Relaxed crystal structures

YCuS2 (P212121), relaxed in HSE06:
{"group": "P2_12_12_1", "cell": {"a": 4.173, "b": 6.13, "c": 12.659}, "sites": [["Y", "4a", 0.2291, 0.1886, 0.1243], ["Cu", "4a", 0.0053, 0.3097, 0.6275], ["S", "4a", 0.2286, 0.11, 0.7758], ["S", "4a", 0.234, 0.5169, 0.9798]]}

NaAlS2 (Pna21), relaxed in HSE06:
{"group": "Pna2_1", "cell": {"a": 6.584, "b": 8.815, "c": 6.383}, "sites": [["Na", "4a", 0.0671, 0.6193, 0], ["Al", "4a", 0.0611, 0.126, 0.0216], ["S", "4a", 0.0347, 0.0934, 0.3716], ["S", "4a", 0.1092, 0.6617, 0.4317]]}

NaAlS2 (I-42d), relaxed in HSE06:
{"group": "I-42d", "cell": {"a": 6.255, "c": 9.322}, "sites": [["Na", "4a", 0, 0, 0], ["Al", "4b", 0, 0, 0.5], ["S", "8d", 0.3187, 0.25, 0.125]]}

LiAlS2 (Pmc21), relaxed in HSE06:
{"group": "Pmc2_1", "cell": {"a": 3.695, "b": 6.884, "c": 6.205}, "sites": [["Al", "2a", 0, 0.3453, 0], ["Li", "2b", 0.5, 0.8343, -0.0008], ["S", "2a", 0, 0.3521, 0.3644], ["S", "2b", 0.5, 0.8217, 0.3918]]}

LiAlS2 (P41212), relaxed in HSE06:
{"group": "P4_12_12", "cell": {"a": 6.409, "c": 8.006}, "sites": [["Al", "4a", 0.1772, 0.1772, 0], ["Li", "4a", 0.8236, 0.8236, 0], ["S", "8b", 0.3244, 0.293, 0.7637]]}

LiAlS2 (R-3m), relaxed in HSE06:
{"group": "R-3m", "cell": {"a": 3.48, "c": 18.033}, "sites": [["Li", "3a", 0, 0, 0], ["Al", "3b", 0, 0, 0.5], ["S", "6c", 0, 0, 0.241]]}
